Relaxed structures from a DFT study of an N vacancy near the interface of SiO2 on Si3N4

They can include metastable forms and reference structures, such as a clean host or a free molecule. Learned potentials proposed many of the starting structures, and made any amorphous part.

A periodic cell (H11N80O75Si97, charge -3), relaxed in r2SCAN:
263
Lattice="11.3 0 0 0 11.3 0 0.0291 0.0511 25.4063" pbc="T T T"
O 6.305 10.13 0.138
Si 6.877 8.612 0.251
Si 3.223 9.713 0.324
O 10.517 10.579 0.303
O 9.007 5.911 0.37
N 1.787 6.45 0.353
N 10.717 7.85 0.432
Si 9.626 2.243 0.691
O 5.013 5.899 0.764
N 4.194 8.343 0.804
O 11.095 2.922 0.885
N 1.683 9.247 0.887
Si 1.166 1.996 1.032
Si 6.146 4.782 1.091
N 3.787 11.132 1.087
N 8.321 3.1 1.32
Si 3.488 3.819 1.325
Si 5.52 10.898 1.296
Si 10.004 6.613 1.451
N 6.283 1.026 1.619
O 2.569 2.521 1.638
N 5.099 3.496 1.711
N 9.263 0.85 1.798
N 6.64 7.941 1.82
Si 10.631 11.12 1.881
N 11.193 5.483 2.015
Si 1.514 6.105 1.983
Si 7.786 1.59 2.105
N 0.699 0.859 2.179
N 2.719 4.943 2.333
N 7.117 5.276 2.433
Si 5.04 8.384 2.378
Si 1.312 9.167 2.598
Si 5.522 2.138 2.735
Si 8.043 3.892 2.846
N 10.992 9.759 2.832
N 5.208 10.024 2.789
N 9.152 7.108 2.925
Si 3.766 10.999 2.902
Si 7.397 6.916 2.99
N 1.462 7.513 3.088
H 10.268 9.096 3.079
N 7.07 2.547 3.414
H 3.605 6.845 3.413
Si 10.967 4.604 3.496
N 2.404 10.149 3.519
N 4.304 1.25 3.617
N 4.402 7.415 3.642
N 0.88 3.407 3.714
Si 0.728 1.675 3.82
N 9.481 3.846 3.788
Si 2.386 4.215 3.858
H 9.781 1.952 4.151
N 10.487 1.27 4.394
Si 9.646 6.725 4.604
N 6.791 7.376 4.582
N 2.409 5.635 4.739
N 11.143 5.966 4.657
Si 1.321 6.877 4.757
N 1.971 1.107 4.873
N 3.424 3.481 4.989
Si 3.531 1.817 5.128
N 8.403 5.574 5.126
Si 1.886 10.687 5.117
H 7.444 2.415 5.221
Si 5.201 7.143 5.151
Si 8.995 4.05 5.539
N 0.329 10.372 5.637
Si 10.262 0.25 5.7
N 9.281 7.762 5.913
N 8.931 10.57 5.921
N 8.079 2.693 5.971
Si 3.278 4.934 5.993
N 4.842 5.602 6.015
Si 7.77 6.899 5.964
N 1.791 7.644 6.237
N 3.001 10.105 6.29
Si 7.173 10.826 6.255
N 4.95 8.208 6.5
H 10.692 5.137 6.596
N 4.129 1.475 6.696
H 5.381 10.503 6.659
N 10.07 4.366 6.795
Si 3.278 8.47 6.815
Si 9.164 9.181 6.902
Si 4.136 11.102 7.125
N 10.607 0.759 7.265
N 7.45 9.221 7.299
N 2.207 5.081 7.377
Si 5.781 5.216 7.44
N 6.943 6.539 7.395
Si 0.294 10.609 7.355
Si 7.462 2.382 7.562
N 6.053 3.504 7.623
N 6.759 0.826 7.832
Si 1.773 6.715 7.775
Si 6.239 8.14 7.779
N 10.672 9.289 7.958
Si 4.705 2.489 8.114
N 1.507 0.2 8.185
N 3.122 7.616 8.334
N 0.477 3.058 8.359
Si 10.147 3.741 8.367
Si 0.275 1.389 8.497
N 8.853 2.641 8.554
Si 1.886 3.946 8.648
N 4.872 5.494 8.849
N 4.124 10.864 8.816
N 3.249 3.03 8.877
N 0.505 6.904 8.942
Si 5.772 0.343 9.213
Si 0.169 8.59 9.296
Si 4.295 6.979 9.437
N 5.602 8.12 9.427
Si 2.503 10.984 9.477
H 5.237 4.921 9.604
N 5.107 1.82 9.729
N 10.131 4.823 9.707
Si 9.015 1.565 9.948
N 1.653 9.512 9.867
N 10.866 1.09 10.028
N 1.679 4.798 10.163
Si 0.192 5.694 10.232
N 6.561 10.598 10.21
Si 8.446 10.595 10.202
Si 3.556 2.245 10.42
H 9.577 4.377 10.453
N 2.326 1.003 10.701
Si 5.913 9.167 10.782
N 10.904 8.628 10.904
N 3.847 6.485 11.033
H 8.759 6.988 11.107
N 8.602 2.464 11.285
Si 2.906 5.005 11.335
Si 0.531 0.841 11.396
Si 1.148 9.189 11.466
N 3.674 3.476 11.707
Si 9.946 7.522 11.774
N 11.156 6.231 11.88
N 4.486 9.184 11.876
O 7.04 8.814 11.961
N 8.711 10.998 12.095
Si 3.767 7.662 12.288
N 0.908 10.639 12.3
N 2.041 8.012 12.423
Si 9.002 1.392 12.46
N 10.828 1.596 12.649
O 2.229 5.403 12.778
Si 7.478 10.148 12.849
O 5.625 4.795 12.897
Si 1.155 6.607 12.937
N 6.054 11.164 13.011
Si 4.543 3.595 13.229
N 9.655 8.236 13.307
H 10.091 9.156 13.338
Si 4.628 10.269 13.259
O 3.26 11.116 13.511
O 5.409 2.327 13.655
N 4.658 7.071 13.744
O 8.052 1.623 13.831
Si 1.697 10.746 13.789
Si 6.037 6.017 13.871
O 7.462 6.847 13.899
Si 6.499 1.208 13.975
Si 0.172 1.892 14.132
O 1.25 3.097 14.198
O 0.869 6.862 14.539
Si 8.412 8.084 14.458
O 3.634 3.839 14.627
N 7.618 9.598 14.562
O 0.984 0.581 14.68
O 1.529 9.441 14.713
N 4.876 9.568 14.866
O 10.345 2.253 15.229
Si 4.538 7.951 15.218
O 6.244 5.197 15.282
Si 2.291 3.345 15.405
Si 1.557 8.023 15.448
O 6.309 0.588 15.495
Si 6.314 10.246 15.556
O 3.08 7.657 15.851
O 9.077 7.851 15.941
O 2.487 1.937 16.266
O 5.642 7.426 16.329
O 1.538 4.397 16.465
Si 6.36 6.003 16.666
Si 10.29 2.041 16.803
O 10.503 5.837 16.793
O 0.846 8.234 16.893
O 8.802 1.564 17.16
Si 9.302 6.851 17.176
O 6.223 9.974 17.196
Si 1.736 0.928 17.34
O 0.129 1.018 17.307
O 7.844 6.131 17.324
Si 0.211 4.715 17.378
O 1.999 10.598 17.466
O 10.584 3.415 17.584
O 5.516 5.139 17.712
Si 1.247 9.276 18.073
O 4.734 2.801 18.354
Si 8.019 1.796 18.535
O 7.324 3.262 18.6
O 9.683 7.549 18.619
Si 5.889 10.771 18.559
O 4.433 0.168 18.729
O 6.882 0.709 18.712
O 2.31 1.568 18.729
Si 5.847 3.928 18.704
O 11.127 9.738 18.727
O 0.592 5.174 18.879
Si 3.877 1.647 19.1
O 2.112 8.435 19.202
Si 10.009 8.868 19.514
O 9.089 1.498 19.709
O 8.598 9.611 19.767
O 6.068 9.839 19.894
O 5.761 4.641 20.152
O 3.851 6.583 20.192
Si 0.751 4.994 20.471
Si 2.519 7.49 20.472
O 3.963 2.126 20.647
O 1.857 3.826 20.672
Si 7.39 9.849 20.835
O 1.337 6.452 20.934
O 10.627 8.745 21.029
Si 4.854 5.625 21.057
Si 8.986 0.992 21.239
O 10.673 4.553 21.271
Si 3.146 3.252 21.468
O 7.676 11.332 21.489
O 10.249 0.058 21.622
O 2.898 8.455 21.73
O 4.002 4.552 21.934
O 8.971 2.415 22.026
O 5.807 6.541 21.964
O 7.286 8.711 21.99
Si 10.847 9.943 22.135
Si 10.058 3.559 22.448
O 1.125 10.249 22.371
O 2.665 2.465 22.769
Si 6.823 7.407 22.872
O 11.3 2.677 22.966
Si 2.193 9.192 22.979
O 8.102 6.484 23.271
O 10.137 9.431 23.486
Si 1.42 2.933 23.661
O 9.354 4.344 23.679
O 1.459 4.614 23.726
O 1.279 8.13 23.801
O 3.672 6.537 23.998
O 3.223 9.821 24.069
Si 8.346 5.366 24.445
N 6.115 7.783 24.38
Si 2.537 5.497 24.586
H 9.495 1.839 24.715
O 1.525 1.862 24.87
O 6.939 4.748 25.011
Si 4.711 7.153 25.128
Si 9.969 9.253 25.09
O 3.353 4.226 25.175
O 8.442 8.879 25.32
Si 1.074 7.975 25.401

A periodic cell (H11N80O75Si97, charge -3), relaxed in r2SCAN:
263
Lattice="11.3 0 0 0 11.3 0 0.0291 0.0511 25.4063" pbc="T T T"
O 6.327 10.069 0.1
Si 6.906 8.555 0.225
N 1.794 6.413 0.329
Si 3.252 9.651 0.31
O 10.555 10.534 0.304
O 9.027 5.89 0.364
N 10.737 7.817 0.426
Si 9.671 2.197 0.683
O 5.044 5.846 0.74
N 4.223 8.278 0.774
O 11.136 2.888 0.866
N 1.718 9.193 0.898
Si 1.206 1.961 1.018
Si 6.18 4.735 1.081
N 3.822 11.062 1.065
N 8.362 3.054 1.301
Si 3.519 3.8 1.325
Si 5.56 10.842 1.266
Si 10.033 6.579 1.45
N 6.33 0.974 1.569
O 2.6 2.498 1.622
N 5.135 3.445 1.671
N 9.311 0.808 1.796
N 6.681 7.873 1.785
Si 10.68 11.074 1.88
N 11.219 5.452 2.006
Si 1.541 6.076 1.969
Si 7.823 1.538 2.078
N 0.738 0.824 2.162
N 2.758 4.948 2.316
Si 5.079 8.31 2.341
N 7.151 5.229 2.43
Si 1.36 9.099 2.62
Si 5.553 2.083 2.691
Si 8.073 3.838 2.827
N 11.041 9.715 2.842
N 5.26 9.944 2.751
N 9.19 7.072 2.927
Si 3.812 10.899 2.87
Si 7.439 6.878 2.982
N 1.532 7.445 3.103
H 10.309 9.056 3.078
N 7.102 2.485 3.389
H 3.72 6.703 3.377
N 4.372 1.12 3.529
Si 11.008 4.58 3.496
N 2.447 10.09 3.536
N 4.444 7.364 3.616
N 0.93 3.396 3.695
Si 0.768 1.672 3.784
N 9.504 3.826 3.78
Si 2.466 4.202 3.84
H 9.819 1.944 4.111
N 10.529 1.277 4.38
Si 9.708 6.711 4.612
N 6.846 7.373 4.566
N 3.659 3.411 4.673
N 11.201 5.946 4.654
N 2.01 1.095 4.816
Si 1.436 6.783 4.787
Si 3.592 1.777 4.946
N 2.475 5.501 4.872
Si 5.245 7.126 5.132
Si 1.938 10.689 5.123
N 8.47 5.565 5.165
H 7.393 2.44 5.285
Si 9.02 4.011 5.52
Si 10.302 0.288 5.7
N 0.371 10.409 5.671
Si 7.812 6.894 5.95
N 9.314 7.787 5.895
N 8.967 10.619 5.941
N 8.054 2.705 6.016
N 4.943 5.62 5.963
Si 3.472 4.678 6.107
N 1.85 7.674 6.214
N 3.077 10.162 6.308
H 10.936 4.898 6.4
Si 7.221 10.9 6.392
N 4.178 1.507 6.54
N 5.007 8.232 6.475
N 10.218 4.24 6.678
Si 3.334 8.509 6.792
Si 9.192 9.203 6.87
H 5.432 10.519 6.866
Si 4.181 11.206 7.164
N 10.639 0.823 7.282
Si 5.826 5.295 7.422
N 7.005 6.613 7.411
N 7.525 9.294 7.399
Si 0.304 10.644 7.373
Si 4.38 3.003 7.502
N 2.218 5.149 7.461
Si 7.409 2.468 7.633
N 6.077 3.587 7.671
Si 1.823 6.763 7.768
Si 6.275 8.2 7.764
N 10.641 9.362 8.005
N 6.76 0.95 8.072
N 1.553 0.22 8.166
Si 10.259 3.772 8.291
N 3.146 7.713 8.337
Si 0.411 1.46 8.432
N 0.584 3.112 8.373
N 8.917 2.725 8.547
Si 2.003 3.995 8.707
N 4.913 5.579 8.837
N 3.36 2.993 8.943
N 4.107 11.091 8.876
N 0.573 7 8.974
Si 0.189 8.649 9.304
Si 5.659 0.573 9.413
Si 4.296 7.035 9.429
N 5.599 8.191 9.415
Si 2.501 11.083 9.518
Si 9.26 1.447 9.632
H 5.169 4.91 9.551
N 10.206 4.897 9.594
N 1.635 9.602 9.897
N 10.943 1.167 9.971
N 1.687 4.821 10.219
H 9.399 4.775 10.189
Si 0.245 5.761 10.199
N 6.545 10.621 10.232
N 5.189 1.691 10.525
Si 3.662 2.264 10.53
Si 8.092 11.213 10.587
N 2.256 1.088 10.735
Si 5.882 9.185 10.786
N 10.841 8.713 10.898
N 8.338 1.709 11.047
N 3.831 6.531 11.035
H 8.755 7.036 11.068
Si 0.573 0.908 11.369
Si 2.892 5.051 11.397
Si 1.104 9.261 11.476
N 3.595 3.535 11.8
N 11.148 6.28 11.849
Si 9.942 7.551 11.761
O 7.01 8.759 11.944
N 4.462 9.219 11.887
N 8.705 10.811 12.224
Si 3.738 7.695 12.287
N 0.841 10.705 12.313
N 2.005 8.083 12.431
Si 9.014 1.231 12.492
N 10.732 1.669 12.605
O 2.217 5.499 12.83
O 5.632 4.769 12.936
Si 1.119 6.674 12.939
Si 7.414 10.003 12.951
N 6.063 11.112 13.055
Si 4.521 3.583 13.256
N 9.62 8.2 13.319
Si 4.584 10.292 13.273
H 10.096 9.093 13.413
O 3.216 11.139 13.524
O 5.379 2.311 13.729
N 4.652 7.094 13.743
O 8.027 1.655 13.75
Si 1.647 10.788 13.791
Si 6.006 6.008 13.892
O 7.463 6.788 13.909
Si 6.479 1.191 13.974
Si 0.101 1.951 14.113
O 1.196 3.134 14.181
O 0.785 6.926 14.531
Si 8.409 8.004 14.497
O 0.901 0.634 14.635
N 7.566 9.493 14.624
O 3.604 3.837 14.655
O 1.455 9.498 14.735
N 4.825 9.589 14.887
O 10.284 2.282 15.228
Si 4.497 7.962 15.219
O 6.192 5.214 15.319
Si 2.251 3.341 15.399
Si 1.5 8.063 15.445
O 6.367 0.563 15.501
Si 6.277 10.223 15.59
O 3.024 7.673 15.811
O 9.103 7.809 15.959
O 2.439 1.916 16.236
O 5.582 7.439 16.352
O 1.5 4.378 16.47
Si 6.307 6.021 16.7
Si 10.262 2.021 16.804
O 10.456 5.784 16.82
O 0.814 8.237 16.903
O 8.779 1.532 17.159
Si 9.282 6.822 17.213
O 6.189 9.962 17.222
Si 1.71 0.915 17.333
O 0.102 0.984 17.27
O 7.795 6.157 17.35
Si 0.187 4.683 17.403
O 1.984 10.588 17.471
O 10.575 3.371 17.614
O 5.475 5.144 17.741
Si 1.236 9.266 18.089
O 4.72 2.778 18.323
Si 7.997 1.78 18.536
O 7.306 3.25 18.566
O 9.682 7.525 18.64
Si 5.864 10.759 18.589
O 4.404 0.148 18.738
O 6.852 0.702 18.723
O 2.291 1.569 18.71
Si 5.825 3.907 18.696
O 11.119 9.728 18.743
O 0.582 5.154 18.89
Si 3.859 1.637 19.087
O 2.111 8.412 19.197
Si 10.003 8.853 19.528
O 9.069 1.486 19.706
O 8.588 9.595 19.757
O 6.059 9.828 19.918
O 5.751 4.59 20.155
O 3.856 6.554 20.183
Si 0.755 4.973 20.483
Si 2.527 7.466 20.469
O 3.966 2.118 20.627
O 1.867 3.807 20.664
Si 7.394 9.826 20.845
O 1.342 6.432 20.933
O 10.621 8.722 21.035
Si 4.859 5.596 21.054
Si 8.992 0.971 21.239
O 10.682 4.526 21.278
Si 3.152 3.234 21.466
O 7.685 11.308 21.496
O 10.261 11.336 21.598
O 2.91 8.432 21.72
O 4.004 4.533 21.936
O 5.835 6.509 21.932
O 8.985 2.39 22.028
O 7.312 8.672 21.98
Si 10.86 9.927 22.132
O 1.142 10.226 22.349
Si 10.082 3.523 22.456
O 2.682 2.425 22.753
O 11.324 2.631 22.949
Si 6.854 7.358 22.856
Si 2.203 9.166 22.971
O 8.132 6.431 23.246
O 10.155 9.422 23.482
Si 1.441 2.89 23.655
O 9.395 4.307 23.693
O 1.476 4.571 23.706
O 1.282 8.113 23.791
O 3.688 6.489 23.975
O 3.239 9.782 24.055
Si 8.377 5.332 24.443
N 6.142 7.724 24.356
Si 2.548 5.456 24.576
H 9.542 1.783 24.709
O 1.554 1.813 24.854
O 6.974 4.707 24.999
Si 4.737 7.094 25.101
Si 9.993 9.218 25.085
O 3.361 4.189 25.169
O 8.466 8.838 25.287
Si 1.093 7.942 25.395

A periodic cell (H11N80O75Si97, charge -2, net moment 1 μB), relaxed in r2SCAN:
263
Lattice="11.3 0 0 0 11.3 0 0.0291 0.0511 25.4063" pbc="T T T"
O 6.304 10.1 0.133
Si 6.883 8.585 0.242
N 1.787 6.43 0.346
Si 3.224 9.681 0.321
O 10.534 10.554 0.302
O 9.002 5.893 0.371
N 10.72 7.83 0.427
Si 9.64 2.218 0.684
O 5.02 5.876 0.766
N 4.2 8.312 0.798
O 11.103 2.904 0.891
N 1.689 9.213 0.895
Si 1.177 1.98 1.032
Si 6.151 4.756 1.088
N 3.789 11.094 1.092
N 8.327 3.071 1.311
Si 3.491 3.809 1.34
Si 5.524 10.867 1.292
Si 10.011 6.592 1.438
N 6.29 0.996 1.61
O 2.572 2.51 1.65
N 5.105 3.471 1.712
N 9.276 0.823 1.797
N 6.647 7.911 1.812
Si 10.647 11.092 1.875
N 11.199 5.469 2.011
Si 1.523 6.091 1.978
Si 7.794 1.56 2.085
N 0.705 0.843 2.182
N 2.731 4.949 2.343
N 7.126 5.248 2.437
Si 5.045 8.346 2.365
Si 1.319 9.123 2.605
Si 5.526 2.109 2.725
Si 8.051 3.861 2.833
N 11 9.731 2.84
N 5.22 9.984 2.792
N 9.161 7.093 2.919
Si 3.77 10.947 2.894
Si 7.406 6.894 2.98
H 10.27 9.05 3.018
N 1.49 7.473 3.105
N 7.083 2.506 3.413
H 3.654 6.768 3.409
Si 10.988 4.591 3.489
N 2.397 10.12 3.528
N 4.334 1.175 3.606
N 4.406 7.396 3.644
N 0.9 3.404 3.724
Si 0.735 1.676 3.807
N 9.495 3.829 3.775
Si 2.422 4.22 3.869
H 9.788 1.951 4.107
N 10.486 1.277 4.391
Si 9.67 6.717 4.584
N 6.806 7.374 4.579
N 11.162 5.955 4.661
N 2.452 5.567 4.844
Si 1.379 6.819 4.778
N 1.968 1.095 4.865
N 3.534 3.44 4.853
Si 3.543 1.796 5.06
N 8.428 5.558 5.119
Si 5.21 7.132 5.147
Si 1.866 10.679 5.107
H 7.449 2.434 5.22
Si 9.023 4.031 5.511
Si 10.238 0.291 5.708
N 0.296 10.39 5.656
Si 7.776 6.861 5.938
N 9.267 7.775 5.888
N 8.106 2.675 5.969
N 4.888 5.615 6
N 8.868 10.624 5.965
Si 3.38 4.76 6.097
N 1.793 7.67 6.235
N 3.006 10.111 6.28
H 10.787 5.051 6.52
N 4.979 8.232 6.508
H 5.462 10.601 6.489
Si 7.25 10.84 6.643
N 4.146 1.491 6.651
N 10.101 4.347 6.761
Si 3.289 8.47 6.811
Si 9.181 9.167 6.874
Si 4.141 11.13 7.061
N 10.583 0.79 7.28
N 2.146 5.116 7.414
Si 5.798 5.226 7.42
N 6.977 6.562 7.399
Si 0.268 10.642 7.362
N 7.496 9.251 7.454
Si 7.478 2.433 7.563
N 6.114 3.525 7.635
N 6.849 0.81 7.84
Si 1.765 6.739 7.768
Si 6.245 8.125 7.794
Si 4.558 2.702 7.972
N 10.611 9.341 7.984
N 1.497 0.225 8.177
N 3.125 7.634 8.337
N 0.445 3.092 8.395
Si 10.147 3.795 8.351
Si 0.28 1.428 8.488
N 8.865 2.677 8.568
Si 1.835 4.01 8.677
N 4.146 10.869 8.754
N 3.154 3.05 8.915
N 4.911 5.512 8.852
N 0.498 6.958 8.948
Si 5.706 0.413 9.182
Si 0.153 8.619 9.293
Si 4.29 6.983 9.435
N 5.598 8.141 9.435
Si 2.507 10.999 9.452
N 5.079 1.899 9.626
H 5.301 4.962 9.611
N 10.103 4.903 9.673
N 1.633 9.542 9.855
N 10.873 1.119 10.035
Si 9.113 1.67 9.961
N 1.63 4.833 10.202
Si 0.172 5.753 10.23
N 6.526 10.655 10.19
Si 8.301 10.841 10.338
Si 3.553 2.27 10.4
H 9.52 4.496 10.411
N 2.344 0.991 10.695
Si 5.884 9.194 10.78
N 10.854 8.694 10.895
N 3.837 6.491 11.029
H 8.741 7.048 11.109
N 8.594 2.466 11.307
Si 2.884 5.016 11.346
Si 0.551 0.851 11.404
Si 1.132 9.213 11.458
N 3.655 3.482 11.71
Si 9.934 7.562 11.785
N 11.132 6.279 11.878
O 7.067 8.861 11.905
N 4.482 9.197 11.879
N 8.668 11.015 12.103
Si 3.754 7.667 12.282
N 0.904 10.655 12.305
N 2.024 8.029 12.399
Si 9.016 1.415 12.498
N 10.823 1.597 12.66
O 2.215 5.426 12.789
O 5.609 4.803 12.889
Si 1.14 6.63 12.938
Si 7.457 10.136 12.895
N 6.046 11.164 13.012
Si 4.529 3.601 13.229
N 9.628 8.263 13.316
Si 4.614 10.277 13.274
H 10.156 9.122 13.438
O 3.253 11.133 13.509
O 5.411 2.334 13.637
N 4.644 7.083 13.735
O 8.045 1.612 13.84
Si 1.695 10.753 13.799
Si 6.024 6.024 13.863
O 7.444 6.867 13.869
Si 6.482 1.21 13.986
Si 0.169 1.897 14.15
O 1.25 3.095 14.197
O 0.845 6.888 14.532
Si 8.397 8.076 14.475
O 3.628 3.837 14.628
N 7.595 9.593 14.578
O 0.969 0.578 14.684
O 1.535 9.44 14.705
N 4.859 9.57 14.871
O 10.331 2.252 15.232
Si 4.524 7.949 15.22
O 6.25 5.206 15.267
Si 2.286 3.343 15.415
O 6.29 0.588 15.499
Si 1.547 8.029 15.459
Si 6.286 10.246 15.584
O 3.068 7.647 15.849
O 9.066 7.844 15.945
O 2.479 1.931 16.264
O 5.638 7.423 16.317
O 1.528 4.396 16.464
Si 6.354 5.997 16.664
Si 10.277 2.039 16.812
O 10.499 5.837 16.792
O 0.834 8.244 16.894
O 8.791 1.555 17.16
Si 9.297 6.844 17.186
O 6.202 9.969 17.209
O 0.122 1.02 17.304
O 7.836 6.128 17.322
Si 1.729 0.928 17.35
Si 0.204 4.713 17.386
O 1.991 10.598 17.467
O 10.57 3.416 17.583
O 5.504 5.123 17.692
Si 1.239 9.279 18.085
O 4.726 2.789 18.342
Si 8.008 1.788 18.538
O 7.315 3.255 18.589
O 9.678 7.546 18.621
Si 5.875 10.765 18.582
O 4.419 0.159 18.738
O 6.87 0.702 18.71
O 2.303 1.57 18.734
Si 5.836 3.918 18.695
O 11.117 9.739 18.729
O 0.587 5.167 18.884
Si 3.872 1.643 19.105
O 2.105 8.43 19.201
Si 10.003 8.866 19.519
O 9.08 1.49 19.708
O 8.589 9.602 19.767
O 6.062 9.831 19.908
O 5.751 4.636 20.137
O 3.847 6.576 20.185
Si 0.752 4.985 20.478
Si 2.517 7.483 20.472
O 3.97 2.125 20.646
O 1.861 3.819 20.672
Si 7.388 9.839 20.845
O 1.335 6.445 20.935
O 10.626 8.737 21.029
Si 4.85 5.618 21.051
Si 8.984 0.983 21.241
O 10.676 4.54 21.277
Si 3.149 3.246 21.471
O 7.674 11.323 21.493
O 10.249 0.048 21.617
O 2.899 8.448 21.727
O 4.004 4.547 21.934
O 8.973 2.405 22.027
O 5.81 6.532 21.951
O 7.294 8.697 21.995
Si 10.848 9.936 22.133
O 1.126 10.241 22.371
Si 10.064 3.542 22.451
O 2.671 2.449 22.767
Si 6.83 7.386 22.865
O 11.304 2.655 22.967
Si 2.192 9.181 22.976
O 8.105 6.457 23.265
O 10.135 9.42 23.482
Si 1.425 2.911 23.659
O 9.365 4.323 23.689
O 1.464 4.592 23.723
O 1.278 8.118 23.796
O 3.677 6.51 23.995
O 3.223 9.802 24.07
Si 8.349 5.344 24.441
N 6.122 7.754 24.376
Si 2.54 5.473 24.585
H 9.514 1.809 24.711
O 1.534 1.844 24.872
O 6.944 4.724 25.011
Si 4.718 7.123 25.12
Si 9.974 9.234 25.082
O 3.351 4.207 25.189
O 8.448 8.865 25.323
Si 1.076 7.952 25.393
